Relaxed surfaces of Lu2SiBr2 (P-3m1)

Miller indices refer to the conventional cell with roughly a = 4.0 Å, c = 10.7 Å. A slab's termination, or an adsorbate's site, needn't be the most stable one. Unless it was free, the lattice is the bulk crystal's, which may come from another functional.

A (0001) slab (4 Br, 4 Lu and 2 Si atoms), relaxed in r2SCAN+D4:
10
Lattice="4.0042 0 0 -2.0021 3.4677 0 0 0 31.62" pbc="T T F"
Br 0 2.312 7.62
Lu 2.002 1.156 9.363
Si 0 0 10.896
Lu 0 2.312 12.429
Br 2.002 1.156 14.172
Br 0 2.312 17.448
Lu 2.002 1.156 19.191
Si 0 0 20.724
Lu 0 2.312 22.257
Br 2.002 1.156 24
